Relaxed structures: Fm-3m LiI(100) on Fm-3m LiH(100)

4 cells of LiI(100) on 9 of LiH(100), with [01-1] along [011]; the film is strained by +0.3% and +0.3% in the plane and +0.1% along its normal. The learned potential PET-MAD placed the film on the substrate, for up to three pairs of terminations. DFT then relaxed up to 6 Å on each side of the interface, with the rest of the substrate held and the rest of the film rigid, and the same atoms of each slab alone.

The interface (81 H, 28 I and 109 Li atoms), relaxed in r2SCAN+rVV10:
218
Lattice="8.4661 0 0 0 8.4661 0 0 0 50.4" pbc="T T F"
H 1.411 1.412 6.816
H 4.234 1.412 6.816
H 7.056 1.412 6.816
H 1.411 4.234 6.816
H 4.234 4.234 6.816
H 7.056 4.234 6.816
H 1.411 7.056 6.816
H 4.234 7.056 6.816
H 7.056 7.056 6.816
Li 2.821 2.821 6.879
Li 5.643 2.821 6.879
Li 8.465 2.821 6.879
Li 2.821 5.643 6.879
Li 5.643 5.643 6.879
Li 8.465 5.643 6.879
Li 2.821 8.465 6.879
Li 5.643 8.465 6.879
Li 8.465 8.465 6.879
H 0.001 0.001 8.803
H 2.823 0.001 8.803
H 5.645 0.001 8.803
Li 1.409 1.412 8.799
Li 4.231 1.412 8.799
Li 7.053 1.412 8.799
H 0.001 2.823 8.803
H 2.823 2.823 8.803
H 5.645 2.823 8.803
Li 1.409 4.234 8.799
Li 4.231 4.234 8.799
Li 7.053 4.234 8.799
H 0.001 5.645 8.803
H 2.823 5.645 8.803
H 5.645 5.645 8.803
Li 1.409 7.056 8.799
Li 4.231 7.056 8.799
Li 7.053 7.056 8.799
Li 0 0 10.781
Li 2.822 0 10.781
Li 5.644 0 10.781
H 1.411 1.411 10.781
H 4.233 1.411 10.781
H 7.055 1.411 10.781
Li 0 2.822 10.781
Li 2.822 2.822 10.781
Li 5.644 2.822 10.781
H 1.411 4.233 10.781
H 4.233 4.233 10.781
H 7.055 4.233 10.781
Li 0 5.644 10.781
Li 2.822 5.644 10.781
Li 5.644 5.644 10.781
H 1.411 7.055 10.781
H 4.233 7.055 10.781
H 7.055 7.055 10.781
H 0 0 12.777
H 2.822 0 12.777
H 5.644 0 12.777
Li 1.411 1.411 12.777
Li 4.233 1.411 12.777
Li 7.055 1.411 12.777
H 0 2.822 12.777
H 2.822 2.822 12.777
H 5.644 2.822 12.777
Li 1.411 4.233 12.777
Li 4.233 4.233 12.777
Li 7.055 4.233 12.777
H 0 5.644 12.777
H 2.822 5.644 12.777
H 5.644 5.644 12.777
Li 1.411 7.055 12.777
Li 4.233 7.055 12.777
Li 7.055 7.055 12.777
Li 0 0 14.772
Li 2.822 0 14.772
Li 5.644 0 14.772
H 1.411 1.411 14.772
H 4.233 1.411 14.772
H 7.055 1.411 14.772
Li 0 2.822 14.772
Li 2.822 2.822 14.772
Li 5.644 2.822 14.772
H 1.411 4.233 14.772
H 4.233 4.233 14.772
H 7.055 4.233 14.772
Li 0 5.644 14.772
Li 2.822 5.644 14.772
Li 5.644 5.644 14.772
H 1.411 7.055 14.772
H 4.233 7.055 14.772
H 7.055 7.055 14.772
H 0 0 16.768
H 2.822 0 16.768
H 5.644 0 16.768
Li 1.411 1.411 16.768
Li 4.233 1.411 16.768
Li 7.055 1.411 16.768
H 0 2.822 16.768
H 2.822 2.822 16.768
H 5.644 2.822 16.768
Li 1.411 4.233 16.768
Li 4.233 4.233 16.768
Li 7.055 4.233 16.768
H 0 5.644 16.768
H 2.822 5.644 16.768
H 5.644 5.644 16.768
Li 1.411 7.055 16.768
Li 4.233 7.055 16.768
Li 7.055 7.055 16.768
H 4.226 4.225 18.747
H 7.062 4.225 18.747
H 4.226 7.061 18.746
H 7.062 7.061 18.746
Li 5.644 0.008 18.765
H 1.411 1.411 18.76
H 4.225 1.411 18.757
H 7.064 1.411 18.757
Li 2.825 2.824 18.756
Li 5.644 2.813 18.765
Li 8.464 2.824 18.756
H 1.411 4.224 18.758
Li 0.009 5.643 18.765
Li 2.813 5.643 18.765
Li 5.644 5.643 18.753
H 1.411 7.062 18.757
Li 2.824 8.463 18.756
Li 8.464 8.463 18.756
H 5.645 0.011 20.725
Li 1.411 1.41 20.687
H 5.645 2.809 20.729
Li 4.226 4.223 20.73
Li 7.064 4.223 20.731
H 0.012 5.641 20.727
H 2.811 5.641 20.726
H 5.645 5.641 20.676
Li 4.226 7.061 20.726
Li 7.064 7.061 20.727
H 0.027 0.025 20.782
H 2.796 0.025 20.781
Li 4.217 1.41 20.783
Li 7.072 1.41 20.784
H 0.027 2.794 20.785
H 2.796 2.794 20.785
Li 1.411 4.214 20.785
Li 1.411 7.069 20.782
H 4.261 4.259 22.637
H 7.028 4.259 22.64
Li 5.644 5.644 22.571
H 4.261 7.027 22.628
H 7.028 7.027 22.63
Li 5.644 2.85 22.684
Li 2.854 5.644 22.679
Li 8.436 5.644 22.681
Li 5.644 8.433 22.675
H 4.252 1.407 22.766
H 7.037 1.407 22.769
H 1.412 4.25 22.774
H 1.412 7.035 22.761
Li 2.878 8.407 22.84
Li 8.412 8.407 22.843
Li 2.879 2.873 22.851
Li 8.411 2.873 22.854
H 1.414 1.399 23.348
Li 1.419 1.376 25.32
I 3.545 3.472 25.877
I 7.768 3.474 25.878
I 3.534 7.707 25.871
I 7.778 7.706 25.873
Li 5.658 1.349 26.131
Li 1.424 5.58 26.13
Li 5.655 5.595 26.163
I 1.424 1.355 28.91
I 5.657 1.353 28.921
Li 3.498 3.426 28.878
Li 7.816 3.427 28.879
I 1.424 5.587 28.92
I 5.657 5.589 28.922
Li 3.494 7.749 28.873
Li 7.819 7.748 28.874
Li 1.423 1.363 31.89
Li 5.656 1.363 31.89
I 3.539 3.479 31.89
I 7.772 3.479 31.89
Li 1.423 5.596 31.89
Li 5.656 5.596 31.89
I 3.539 7.712 31.89
I 7.772 7.712 31.89
I 1.423 1.363 34.876
I 5.656 1.363 34.876
Li 3.539 3.479 34.876
Li 7.772 3.479 34.876
I 1.423 5.596 34.876
I 5.656 5.596 34.876
Li 3.539 7.712 34.876
Li 7.772 7.712 34.876
Li 1.423 1.363 37.863
Li 5.656 1.363 37.863
I 3.539 3.479 37.863
I 7.772 3.479 37.863
Li 1.423 5.596 37.863
Li 5.656 5.596 37.863
I 3.539 7.712 37.863
I 7.772 7.712 37.863
I 1.425 1.361 40.776
I 5.659 1.361 40.776
I 1.425 5.594 40.776
I 5.659 5.594 40.776
Li 3.553 3.486 40.907
Li 7.786 3.486 40.907
Li 3.553 7.72 40.907
Li 7.786 7.72 40.907
Li 1.428 1.364 43.569
Li 5.661 1.364 43.569
Li 1.428 5.597 43.569
Li 5.661 5.597 43.569
I 3.544 3.475 43.831
I 7.777 3.475 43.831
I 3.544 7.708 43.831
I 7.777 7.708 43.831

The strained slab of Fm-3m LiI(100) alone (28 I and 28 Li atoms), relaxed in r2SCAN+rVV10:
56
Lattice="8.4661 0 0 0 8.4661 0 0 0 32" pbc="T T F"
I 3.542 3.473 7.039
I 7.78 3.471 7.039
I 3.551 7.702 7.038
I 7.774 7.705 7.039
Li 1.414 1.355 7.309
Li 5.644 1.352 7.306
Li 1.413 5.589 7.308
Li 5.647 5.583 7.304
Li 3.543 3.482 9.956
Li 7.764 3.484 9.952
Li 3.541 7.708 9.953
Li 7.768 7.707 9.951
I 1.425 1.357 10.098
I 5.66 1.359 10.099
I 1.426 5.591 10.1
I 5.659 5.591 10.098
Li 1.423 1.359 13.02
Li 5.656 1.359 13.02
I 3.539 3.476 13.02
I 7.773 3.476 13.02
Li 1.423 5.592 13.02
Li 5.656 5.592 13.02
I 3.539 7.709 13.02
I 7.773 7.709 13.02
I 1.423 1.359 16.007
I 5.656 1.359 16.007
Li 3.539 3.476 16.007
Li 7.773 3.476 16.007
I 1.423 5.592 16.007
I 5.656 5.592 16.007
Li 3.539 7.709 16.007
Li 7.773 7.709 16.007
Li 1.423 1.359 18.993
Li 5.656 1.359 18.993
I 3.539 3.476 18.993
I 7.773 3.476 18.993
Li 1.423 5.592 18.993
Li 5.656 5.592 18.993
I 3.539 7.709 18.993
I 7.773 7.709 18.993
I 1.426 1.357 21.907
I 5.659 1.357 21.907
I 1.426 5.59 21.907
I 5.659 5.59 21.907
Li 3.553 3.483 22.038
Li 7.786 3.483 22.038
Li 3.553 7.716 22.038
Li 7.786 7.716 22.038
Li 1.428 1.361 24.7
Li 5.661 1.361 24.7
Li 1.428 5.594 24.7
Li 5.661 5.594 24.7
I 3.545 3.472 24.962
I 7.778 3.472 24.962
I 3.545 7.705 24.962
I 7.778 7.705 24.962
